Relaxed structures from a DFT study of a vacancy of As next to interstitial H in GaAs (F-43m)

They can include metastable forms and reference structures, such as a clean host or a free molecule. Learned potentials proposed many of the starting structures, and made any amorphous part.

A periodic cell (As127Ga128H, charge +2), relaxed in HSE06:
256
Lattice="-11.367 11.367 11.367 11.367 -11.367 11.367 11.367 11.367 -11.367" pbc="T T T"
As 12.785 9.944 -9.93
As 9.943 12.787 -9.941
Ga 11.358 8.517 -8.514
Ga 8.522 11.36 -8.523
As 7.104 7.105 -7.106
As 12.786 7.102 -7.101
As 9.943 9.945 -7.101
As 7.104 12.784 -7.105
Ga 5.683 5.692 -5.682
Ga 11.366 5.682 -5.682
Ga 17.042 5.689 -5.69
Ga 8.523 8.524 -5.682
Ga 14.206 8.524 -5.683
Ga 5.683 11.364 -5.685
Ga 11.366 11.364 -5.683
Ga 8.531 14.2 -5.69
Ga 5.714 17.015 -5.7
As 7.112 4.27 -4.269
As 12.788 4.262 -4.264
As 18.459 4.272 -4.256
As 4.266 7.112 -4.263
As 9.946 7.104 -4.264
As 7.104 9.947 -4.264
As 4.262 12.783 -4.263
As 7.114 15.617 -4.256
As 4.288 18.434 -4.217
Ga 11.373 2.845 -2.84
Ga 5.713 2.872 -2.821
Ga 2.852 5.708 -2.831
Ga 8.531 5.689 -2.837
Ga 14.21 5.68 -2.847
Ga 5.686 8.532 -2.84
Ga 11.367 8.526 -2.847
Ga 2.839 11.366 -2.841
Ga 8.521 11.369 -2.847
Ga 5.678 14.203 -2.843
As 7.112 1.422 -1.416
As 18.466 1.42 -1.418
As 4.264 4.271 -1.416
As 9.947 4.263 -1.421
As 15.629 4.261 -1.423
As 1.42 7.112 -1.417
As 7.104 7.106 -1.421
As 12.787 7.101 -1.428
As 4.261 9.946 -1.422
As 9.942 9.945 -1.428
As 1.419 12.785 -1.418
As 7.102 12.788 -1.423
As 4.261 15.625 -1.418
Ga 5.713 0.016 0.035
Ga 11.372 0.002 0.004
Ga 8.534 2.85 0.009
Ga 14.214 2.833 -0.006
Ga 19.892 2.834 0
Ga 2.858 2.872 0.035
Ga 0.003 5.689 -0.001
Ga 5.691 5.693 0.009
Ga 11.369 5.685 -0.005
Ga 2.843 8.531 0.004
Ga 8.526 8.528 -0.005
Ga -0.001 11.365 0.002
Ga 5.675 11.373 -0.006
Ga 2.834 14.207 0.003
Ga 5.675 17.05 0
Ga 2.807 19.865 0.028
Ga -0.027 22.7 0.028
As 7.114 -1.428 1.433
As 12.789 -1.42 1.421
As 4.264 1.422 1.432
As 9.948 1.42 1.423
As 15.63 1.417 1.42
As 1.414 4.272 1.433
As 7.107 4.265 1.425
As 12.781 4.25 1.411
As -1.419 7.104 1.42
As 4.262 7.106 1.423
As 9.942 7.101 1.419
As 15.631 7.1 1.412
As 1.421 9.948 1.421
As 7.092 9.939 1.411
As -1.421 12.789 1.421
As 4.259 12.788 1.42
As 9.941 12.789 1.412
As 1.417 15.636 1.414
As -1.423 18.469 1.423
As 4.261 18.469 1.426
Ga 5.678 -2.84 2.847
Ga 11.365 -2.835 2.839
Ga 14.21 -0.003 2.842
Ga 0.001 2.836 2.847
Ga 11.368 2.836 2.847
Ga 17.057 2.831 2.835
Ga 14.225 5.649 2.811
Ga -2.833 5.674 2.834
Ga 8.525 5.683 2.85
Ga 0.006 8.524 2.839
Ga 5.678 8.527 2.847
Ga 11.379 8.537 2.795
Ga -2.833 11.365 2.841
Ga 2.838 11.369 2.842
Ga 8.49 11.383 2.811
Ga -0.001 14.212 2.839
Ga 5.673 14.216 2.835
Ga -2.845 17.048 2.844
Ga 2.834 17.047 2.844
Ga 2.842 0.001 2.855
Ga 8.531 0.006 2.85
Ga 5.69 2.849 2.852
Ga 2.847 5.689 2.85
As 12.742 7.067 4.237
As 9.908 9.9 4.237
As 7.102 -4.26 4.263
As 12.788 -4.255 4.259
As 4.262 -1.421 4.268
As 9.947 -1.421 4.264
As 15.633 -1.422 4.259
As 1.421 1.421 4.267
As 7.105 1.421 4.266
As 12.788 1.416 4.263
As -1.419 4.261 4.263
As 4.262 4.263 4.266
As 9.943 4.258 4.264
As 15.631 4.251 4.261
As -4.254 7.099 4.261
As 1.421 7.105 4.264
As 7.099 7.102 4.264
As -1.413 9.947 4.259
As 4.257 9.946 4.263
As -4.259 12.79 4.26
As 1.42 12.791 4.259
As 7.093 12.79 4.261
As -1.421 15.63 4.261
As 4.258 15.63 4.262
Ga 14.475 8.234 5.417
Ga 11.075 11.634 5.416
Ga 11.356 -5.659 5.673
Ga 8.521 -2.836 5.682
Ga 14.21 -2.836 5.682
Ga 5.683 0.002 5.687
Ga 11.366 -0.001 5.686
Ga 2.843 2.841 5.687
Ga 8.522 2.84 5.691
Ga 14.209 2.828 5.683
Ga 0.005 5.68 5.682
Ga 5.681 5.68 5.691
Ga 11.34 5.656 5.718
Ga -2.818 8.515 5.672
Ga 2.841 8.524 5.686
Ga 8.497 8.498 5.718
Ga -5.634 11.355 5.696
Ga 0.006 11.368 5.682
Ga 5.67 11.367 5.683
Ga -2.833 14.209 5.685
Ga 2.838 14.208 5.682
Ga 8.49 14.239 5.667
As 12.787 -7.068 7.105
As 4.261 -4.262 7.104
As 9.942 -4.255 7.105
As 1.421 -1.421 7.103
As 7.104 -1.419 7.104
As 12.788 -1.42 7.104
As -1.42 1.419 7.104
As 4.265 1.424 7.105
As 9.943 1.418 7.106
As 12.785 4.246 7.107
As 1.422 4.262 7.104
As 7.111 4.269 7.108
As -1.414 7.101 7.105
As 4.259 7.102 7.105
As 9.962 7.12 7.122
As -4.226 9.946 7.105
As 1.422 9.946 7.104
As 7.088 9.944 7.106
As -1.413 12.791 7.104
As 4.257 12.788 7.104
As 9.908 12.814 7.15
H 12.351 9.505 7.541
Ga 11.379 -8.478 8.513
Ga 8.526 -5.678 8.522
Ga 5.686 -2.843 8.519
Ga 11.367 -2.837 8.525
Ga 2.842 0.001 8.519
Ga 8.523 -0.002 8.526
Ga -0.002 2.845 8.519
Ga 5.686 2.845 8.526
Ga 11.358 2.831 8.533
Ga -2.837 5.685 8.522
Ga 2.84 5.682 8.526
Ga 8.529 5.687 8.535
Ga -5.637 8.537 8.513
Ga 0.005 8.526 8.525
Ga 5.672 8.517 8.533
Ga 11.419 8.578 8.473
Ga -2.818 11.378 8.536
Ga 2.841 11.364 8.526
Ga 5.678 14.203 8.524
Ga 14.174 5.656 8.552
Ga 8.497 11.333 8.552
Ga -8.259 11.634 8.817
As 9.942 -7.103 9.949
As 7.104 -4.262 9.944
As 4.266 -1.42 9.938
As 9.946 -1.42 9.946
As 1.421 1.424 9.938
As 7.104 1.422 9.946
As -1.421 4.263 9.944
As 4.263 4.263 9.946
As 9.944 4.26 9.948
As -4.261 7.101 9.949
As 1.422 7.104 9.946
As 7.102 7.102 9.948
As 12.769 7.12 9.93
As -1.414 9.945 9.95
As 4.259 9.945 9.948
As 9.962 9.929 9.93
As 1.421 12.786 9.945
As 12.742 -9.92 9.984
As -7.079 9.9 9.984
Ga 2.852 -2.852 11.343
Ga -0.011 0.011 11.343
Ga 5.691 -5.693 11.358
Ga 8.531 -2.847 11.361
Ga 5.683 -0.002 11.358
Ga -2.852 2.85 11.358
Ga 2.839 2.842 11.358
Ga 8.522 2.839 11.37
Ga -0.005 5.69 11.361
Ga 5.68 5.681 11.37
Ga 11.357 5.688 11.363
Ga -2.837 8.528 11.366
Ga 2.84 8.524 11.369
Ga 8.529 8.515 11.363
Ga 5.681 11.36 11.37
As 7.107 -7.108 12.785
As 1.42 -1.421 12.751
As 7.112 -1.415 12.78
As 4.264 1.423 12.784
As -4.267 4.265 12.785
As 1.427 4.27 12.78
As 7.102 4.261 12.79
As -1.421 7.106 12.787
As 4.263 7.105 12.788
As 7.111 9.942 12.781
Ga 5.713 -2.862 14.179
Ga 2.829 -0.012 14.159
Ga 5.683 2.842 14.209
Ga -0.021 2.872 14.179
Ga -2.851 5.693 14.201
Ga 2.84 5.692 14.208
Ga 5.686 8.525 14.205
As 4.281 -1.388 15.61
As 1.453 1.44 15.61
As -1.426 4.271 15.628
As 4.264 4.266 15.627
Ga 2.829 2.891 17.063
As 4.282 1.44 18.439

A periodic cell (As127Ga128H), relaxed in HSE06:
256
Lattice="-11.367 11.367 11.367 11.367 -11.367 11.367 11.367 11.367 -11.367" pbc="T T T"
Ga 8.534 11.362 -8.535
As 7.114 7.118 -7.108
As 12.802 7.113 -7.108
As 9.957 9.946 -7.109
As 7.109 12.774 -7.108
Ga 5.694 5.712 -5.672
Ga 11.386 5.701 -5.683
Ga 8.536 8.533 -5.683
Ga 5.686 11.362 -5.681
Ga 8.538 14.184 -5.684
Ga 5.721 16.995 -5.646
As 7.115 4.293 -4.252
As 12.79 4.263 -4.262
As 4.258 7.118 -4.252
As 9.956 7.114 -4.26
As 7.11 9.944 -4.257
As 4.259 12.774 -4.257
As 7.126 15.577 -4.24
Ga 11.369 2.84 -2.842
Ga 5.697 2.895 -2.807
Ga 2.834 5.702 -2.828
Ga 8.533 5.702 -2.833
Ga 14.214 5.674 -2.838
Ga 5.683 8.533 -2.83
Ga 11.379 8.524 -2.839
Ga 2.831 11.362 -2.832
Ga 8.531 11.365 -2.835
Ga 5.683 14.184 -2.829
As 7.103 1.43 -1.42
As 15.63 4.248 -1.417
As 4.258 4.294 -1.398
As 9.943 4.26 -1.424
As 1.405 7.113 -1.403
As 7.106 7.114 -1.41
As 12.786 7.094 -1.417
As 4.258 9.946 -1.409
As 9.953 9.939 -1.413
As 1.408 12.778 -1.41
As 7.109 12.773 -1.406
As 4.262 15.629 -1.436
Ga 2.838 2.836 -0.014
Ga 8.525 2.84 0.002
Ga 14.21 2.807 -0.016
Ga 19.893 2.835 0.002
Ga 5.684 5.701 0.02
Ga 11.366 5.665 0
Ga 17.045 5.669 0.014
Ga 2.833 8.53 0.014
Ga 8.527 8.525 0.013
Ga 14.237 8.488 -0.005
Ga 5.683 11.36 0.014
Ga 2.839 14.21 -0.006
As -1.411 1.412 1.409
As 4.261 1.422 1.414
As 9.931 1.402 1.418
As 15.635 1.404 1.418
As 12.76 4.195 1.393
As 18.467 4.248 1.427
As 1.413 4.259 1.415
As 7.104 4.263 1.424
As 4.258 7.113 1.436
As 9.949 7.094 1.42
As 15.599 7.058 1.438
As 1.407 9.947 1.431
As 7.108 9.943 1.435
As 12.786 9.905 1.42
As 4.26 12.789 1.422
As 1.414 15.626 1.414
As -1.403 18.48 1.405
As 4.26 18.467 1.412
Ga 11.358 -2.836 2.839
Ga 17.065 -2.832 2.83
Ga 2.842 0.001 2.836
Ga 8.51 -0.012 2.839
Ga 14.205 -0.007 2.839
Ga -0.007 2.843 2.839
Ga 5.681 2.839 2.841
Ga 11.35 2.807 2.844
Ga 17.043 2.83 2.849
Ga 14.161 5.611 2.795
Ga 2.835 5.679 2.841
Ga 8.528 5.674 2.848
Ga 2.835 11.368 2.843
Ga -0.015 14.203 2.839
Ga 5.684 14.209 2.841
Ga 2.841 17.045 2.835
Ga -2.828 17.069 2.835
Ga 0.014 19.897 2.833
Ga -0.02 8.528 2.854
Ga 5.684 8.524 2.857
Ga 11.361 8.488 2.871
Ga 8.53 11.365 2.852
As 12.804 7.058 4.232
As 7.1 -4.262 4.265
As 12.78 -4.249 4.267
As 4.265 -1.418 4.261
As 9.936 -1.422 4.266
As 15.629 -1.424 4.263
As 1.421 1.422 4.261
As 7.101 1.418 4.263
As 12.784 1.404 4.269
As 9.949 4.248 4.263
As -1.437 4.262 4.262
As 4.261 4.261 4.263
As 15.628 4.255 4.262
As 1.412 7.1 4.261
As 7.108 7.097 4.269
As -1.447 9.948 4.266
As 4.26 9.949 4.266
As 9.957 9.942 4.265
As 1.414 12.789 4.262
As 7.109 12.79 4.265
As -4.215 12.86 4.287
As 4.263 15.628 4.262
As -1.399 15.661 4.259
Ga 11.363 -5.665 5.696
Ga 2.856 -2.843 5.685
Ga 8.516 -2.84 5.69
Ga 14.197 -2.832 5.698
Ga 0.013 -0.007 5.684
Ga 5.683 -0.001 5.687
Ga 11.358 -0.007 5.695
Ga 2.84 2.842 5.685
Ga 8.524 2.833 5.689
Ga 14.215 2.83 5.677
Ga -0.016 5.684 5.681
Ga 5.685 5.674 5.689
Ga 11.38 5.669 5.678
Ga -2.88 8.53 5.683
Ga 2.835 8.521 5.678
Ga 8.535 8.518 5.683
Ga 11.419 11.305 5.703
Ga -0.015 11.367 5.676
Ga 5.687 11.365 5.684
Ga 2.84 14.206 5.681
Ga -2.807 14.262 5.697
Ga 5.689 17.041 5.686
As 7.114 -7.11 7.112
As 12.781 -7.085 7.114
As 4.269 -4.27 7.109
As 9.932 -4.255 7.12
As 1.434 -1.424 7.109
As 7.098 -1.421 7.116
As 12.759 -1.428 7.134
As -1.406 1.406 7.109
As 4.264 1.423 7.109
As 9.937 1.411 7.119
As 12.793 4.248 7.1
As 1.416 4.265 7.102
As 7.111 4.257 7.115
As -1.441 7.107 7.097
As 4.264 7.105 7.1
As 9.976 7.107 7.09
As 1.411 9.941 7.093
As 7.115 9.946 7.099
As -4.309 9.987 7.058
As -1.421 12.797 7.103
As 4.263 12.785 7.101
As -7.081 12.86 7.152
Ga 11.502 8.542 8.397
Ga 8.519 -5.678 8.546
Ga 5.683 -2.849 8.535
Ga 2.852 -0.002 8.531
Ga 0.001 2.844 8.526
Ga 5.689 2.829 8.542
Ga 11.368 2.835 8.527
Ga -2.844 5.676 8.523
Ga 2.836 5.691 8.519
Ga 8.545 5.689 8.519
Ga 14.22 5.692 8.49
Ga -5.685 8.53 8.488
Ga -0.016 8.526 8.514
Ga 5.689 8.527 8.517
Ga -2.869 11.374 8.499
Ga 2.838 11.355 8.511
Ga 8.551 11.36 8.517
Ga 5.688 14.2 8.525
Ga 11.319 -2.834 8.575
Ga 8.516 -0.007 8.552
As 9.945 -7.109 9.949
As -1.419 4.262 9.949
As 4.272 4.279 9.941
As 9.948 4.258 9.946
As -4.27 7.107 9.926
As 1.415 7.111 9.939
As 7.12 7.112 9.932
As 12.809 7.108 9.918
As -7.101 9.948 9.92
As -1.442 9.95 9.925
As 4.265 9.945 9.937
As 10.024 9.93 9.871
As 1.417 12.769 9.932
As 7.119 12.778 9.938
As 7.089 -4.26 9.977
As 4.264 -1.425 9.958
As 9.87 -1.437 10.025
As 1.431 1.425 9.952
As 7.091 1.4 9.983
Ga 11.378 5.69 11.347
Ga -8.513 8.528 11.348
Ga 8.575 8.533 11.32
Ga 11.346 -5.677 11.379
Ga 5.702 -0.062 11.42
Ga -0.005 0.012 11.363
Ga 11.342 -0.003 11.381
Ga -2.842 2.844 11.369
Ga 8.527 2.837 11.373
Ga 2.837 2.877 11.355
Ga -5.686 5.684 11.352
Ga -0.006 5.696 11.362
Ga 5.695 5.702 11.363
Ga -2.853 8.526 11.352
Ga 2.839 8.531 11.358
Ga -5.691 11.367 11.353
Ga -0.014 11.359 11.353
Ga 5.694 11.36 11.358
Ga 8.397 -2.825 11.502
As 9.917 -4.259 12.809
As -1.416 1.425 12.798
As 9.913 1.4 12.806
As 4.314 1.468 12.78
As -4.265 4.265 12.783
As 1.423 4.285 12.791
As 7.113 4.282 12.781
As -1.429 7.111 12.782
As 4.266 7.118 12.781
As -9.936 9.947 12.774
As -4.275 9.941 12.778
As 1.412 9.945 12.78
As 7.134 9.939 12.76
As 6.88 -1.503 13.023
Ga 2.615 0.265 13.983
Ga 8.49 -5.675 14.22
Ga 8.456 -0.021 14.221
Ga -0.012 2.877 14.204
Ga 5.718 2.891 14.249
Ga -2.849 5.691 14.203
Ga 2.844 5.711 14.211
Ga -5.69 8.521 14.203
Ga 5.225 -2.92 14.616
As -1.426 4.279 15.64
As 4.268 4.302 15.636
As 7.056 -4.27 15.656
As 1.412 1.468 15.681
H 4.672 -0.567 16.039
Ga 3.249 -2.92 16.592
Ga 5.668 0.135 17.036
Ga -2.826 2.829 17.057
Ga 2.881 2.891 17.085
As 1.656 -1.503 18.247
As 4.288 -4.27 18.423
As -1.385 1.4 18.458
Ga 2.853 -0.021 19.823
Ga 0.006 2.837 19.895
As 1.439 1.4 21.28
Ga 0.013 -0.003 22.709

A periodic cell (As127Ga128H), relaxed in HSE06:
256
Lattice="-11.367 11.367 11.367 11.367 -11.367 11.367 11.367 11.367 -11.367" pbc="T T T"
Ga 11.384 8.536 -8.533
Ga 8.536 11.36 -8.535
As 7.113 7.128 -7.106
As 12.795 7.109 -7.107
As 9.96 9.948 -7.106
As 7.111 12.769 -7.107
Ga 5.682 5.719 -5.684
Ga 11.374 5.696 -5.679
Ga 17.051 5.679 -5.679
Ga 8.539 8.537 -5.676
Ga 5.693 11.359 -5.673
Ga 8.542 14.175 -5.68
Ga 5.722 16.975 -5.645
As 7.102 4.296 -4.264
As 12.785 4.269 -4.256
As 4.26 7.128 -4.253
As 9.959 7.119 -4.251
As 15.631 7.1 -4.254
As 4.259 12.769 -4.255
As 7.127 9.951 -4.239
As 7.129 15.566 -4.237
Ga 5.689 2.882 -2.838
Ga 2.832 5.72 -2.825
Ga 8.53 5.702 -2.836
Ga 14.209 5.687 -2.823
Ga 5.69 8.537 -2.828
Ga 11.385 8.53 -2.818
Ga 2.831 11.36 -2.83
Ga 8.562 11.361 -2.804
Ga 5.686 14.175 -2.825
As 4.255 4.286 -1.418
As 9.941 4.266 -1.425
As 15.627 4.251 -1.413
As 1.402 7.123 -1.398
As 7.115 7.119 -1.408
As 12.8 7.115 -1.389
As 4.26 9.948 -1.406
As 10.005 9.956 -1.361
As 7.115 12.77 -1.399
As 4.262 15.618 -1.43
Ga 2.838 2.837 -0.018
Ga 8.518 2.841 -0.011
Ga 14.203 2.808 -0.019
Ga 19.892 2.83 -0.003
Ga 5.687 5.696 0.008
Ga 11.369 5.676 0.003
Ga 17.045 5.669 0.023
Ga 2.833 8.536 0.018
Ga 8.548 8.53 0.019
Ga 5.688 11.359 0.019
Ga 2.837 14.205 -0.001
As 4.262 1.427 1.411
As 9.922 1.403 1.407
As 15.63 1.402 1.412
As 12.76 4.199 1.393
As 18.466 4.236 1.424
As 1.413 4.26 1.412
As 7.11 4.269 1.419
As 4.259 7.109 1.429
As 9.977 7.115 1.434
As 7.116 9.944 1.437
As 1.404 9.951 1.434
As 4.261 12.788 1.425
As 1.411 15.627 1.414
As -1.399 18.49 1.403
As 4.258 18.467 1.41
As 15.608 7.06 1.456
Ga 11.35 -2.83 2.833
Ga 17.062 -2.826 2.828
Ga 2.845 0.004 2.835
Ga 8.504 -0.008 2.835
Ga 14.196 -0.008 2.83
Ga -0.002 2.838 2.837
Ga 5.684 2.846 2.838
Ga 11.347 2.808 2.837
Ga 17.043 2.82 2.847
Ga 14.167 5.608 2.801
Ga 2.835 5.679 2.838
Ga 8.543 5.687 2.843
Ga 2.834 11.371 2.845
Ga -0.019 14.204 2.838
Ga 5.685 14.213 2.839
Ga 2.838 17.046 2.836
Ga -2.826 17.087 2.833
Ga -0.021 8.525 2.851
Ga 5.688 8.524 2.85
Ga 11.42 8.523 2.865
Ga 8.541 11.366 2.856
As 12.822 7.06 4.242
As 7.094 -4.257 4.263
As 12.775 -4.239 4.263
As 4.261 -1.418 4.262
As 9.929 -1.419 4.263
As 15.628 -1.419 4.262
As 1.424 1.421 4.262
As 7.098 1.421 4.262
As 12.778 1.402 4.263
As 15.628 4.242 4.262
As -1.431 4.251 4.263
As 4.261 4.263 4.262
As 9.953 4.251 4.261
As 1.41 7.1 4.259
As 7.112 7.1 4.265
As -1.453 9.947 4.26
As 4.261 9.949 4.262
As 9.975 9.947 4.264
As 1.411 12.794 4.262
As 7.111 12.794 4.261
As 4.261 15.63 4.262
As -1.418 15.653 4.256
Ga 11.348 -5.647 5.691
Ga 2.85 -2.843 5.689
Ga 8.505 -2.831 5.69
Ga 14.194 -2.826 5.696
Ga 0.018 -0.008 5.689
Ga 5.677 0.004 5.688
Ga 11.353 -0.007 5.692
Ga 2.838 2.846 5.686
Ga 8.524 2.838 5.686
Ga 14.213 2.82 5.676
Ga -0.021 5.687 5.68
Ga 5.687 5.679 5.685
Ga 11.389 5.669 5.679
Ga -2.898 8.523 5.658
Ga 2.834 8.524 5.673
Ga 8.543 8.525 5.673
Ga -0.019 11.366 5.668
Ga 5.688 11.371 5.678
Ga -2.838 14.249 5.69
Ga 2.837 14.213 5.685
As -4.412 9.986 6.955
As 7.111 -7.107 7.109
As 12.762 -7.049 7.127
As 9.921 -4.244 7.121
As 1.436 -1.423 7.117
As 7.089 -1.416 7.119
As 12.756 -1.424 7.133
As -1.4 1.403 7.116
As 4.26 1.427 7.112
As 9.932 1.41 7.117
As 12.79 4.236 7.1
As 1.412 4.269 7.104
As 7.108 4.26 7.112
As -1.455 7.115 7.09
As 4.262 7.11 7.095
As 9.974 7.105 7.083
As 15.648 7.06 7.068
As 1.406 9.944 7.087
As 7.118 9.951 7.089
As -1.44 12.793 7.087
As 4.261 12.788 7.099
Ga 11.494 8.536 8.396
Ga -2.929 11.373 8.439
Ga 11.365 -8.52 8.525
Ga 8.513 -5.675 8.544
Ga 5.672 -2.842 8.544
Ga 2.855 0 8.542
Ga 0.004 2.841 8.535
Ga 5.684 2.837 8.542
Ga 11.364 2.83 8.526
Ga -2.847 5.676 8.521
Ga 2.835 5.696 8.516
Ga 8.543 5.692 8.514
Ga 14.211 5.669 8.5
Ga -5.71 8.523 8.47
Ga -0.026 8.53 8.505
Ga 5.689 8.536 8.506
Ga 2.834 11.359 8.505
Ga 8.55 11.363 8.511
Ga -0.012 14.208 8.519
Ga 5.685 14.205 8.525
Ga 11.316 -2.829 8.574
Ga 8.51 -0.003 8.551
As 9.94 -7.104 9.95
As -1.419 4.266 9.948
As 4.267 4.286 9.941
As 9.949 4.263 9.941
As -4.278 7.115 9.913
As 1.407 7.119 9.931
As 7.12 7.123 9.922
As 12.807 7.105 9.915
As -7.108 9.947 9.915
As 4.262 9.948 9.93
As 10.023 9.933 9.867
As -1.483 9.956 9.885
As -4.281 12.793 9.928
As 1.407 12.77 9.923
As 7.116 12.777 9.933
As 7.082 -4.262 9.975
As 4.263 -1.42 9.975
As 9.866 -1.434 10.024
As 1.436 1.426 9.963
As 7.09 1.407 9.98
As 12.773 1.41 9.957
Ga -5.688 5.687 11.347
Ga 5.69 5.72 11.348
Ga 11.376 5.692 11.346
Ga -8.517 8.525 11.347
Ga -2.863 8.53 11.342
Ga 8.573 8.538 11.316
Ga -5.7 11.366 11.348
Ga -0.04 11.361 11.327
Ga 11.346 -5.675 11.377
Ga 2.865 -2.844 11.421
Ga 5.696 -0.037 11.429
Ga 11.339 -0.004 11.38
Ga -2.833 2.841 11.372
Ga 8.524 2.847 11.366
Ga 2.833 2.882 11.361
Ga -0.008 5.702 11.359
Ga 2.832 8.537 11.351
Ga 5.691 11.36 11.354
Ga 8.395 -2.831 11.495
Ga 0.084 0.006 11.452
As 9.957 -9.957 12.774
As 9.915 -4.262 12.807
As -1.405 1.426 12.804
As 9.91 1.407 12.8
As 4.306 1.495 12.77
As -4.263 4.269 12.779
As 1.419 4.296 12.787
As 7.127 4.318 12.763
As -1.437 7.119 12.775
As 4.262 7.128 12.776
As -4.281 9.944 12.773
As 7.132 9.943 12.757
As -9.934 9.951 12.772
As 1.395 9.951 12.763
As 1.568 -1.38 12.936
As 6.878 -1.507 13.012
Ga 8.5 -5.698 14.212
Ga 8.461 -0.037 14.193
Ga -0.007 2.882 14.201
Ga 5.705 2.929 14.184
Ga -2.852 5.696 14.202
Ga 2.84 5.719 14.208
Ga -5.695 8.524 14.202
Ga 2.968 0.206 14.335
Ga 5.26 -2.933 14.629
As 7.067 -4.307 15.649
H 4.26 -0.144 15.628
As 7.119 1.494 15.583
As -1.427 4.287 15.635
As 4.261 4.304 15.629
As 1.402 1.495 15.674
Ga 3.262 -2.933 16.628
Ga 5.555 0.206 16.923
Ga 0.061 -0.037 17.064
Ga -2.826 2.837 17.052
Ga 2.816 2.929 17.073
As 1.644 -1.507 18.246
As -1.388 1.407 18.458
As 4.215 1.494 18.487
Ga 2.826 -0.037 19.829
As 1.432 1.407 21.278
Ga 0.012 -0.004 22.707
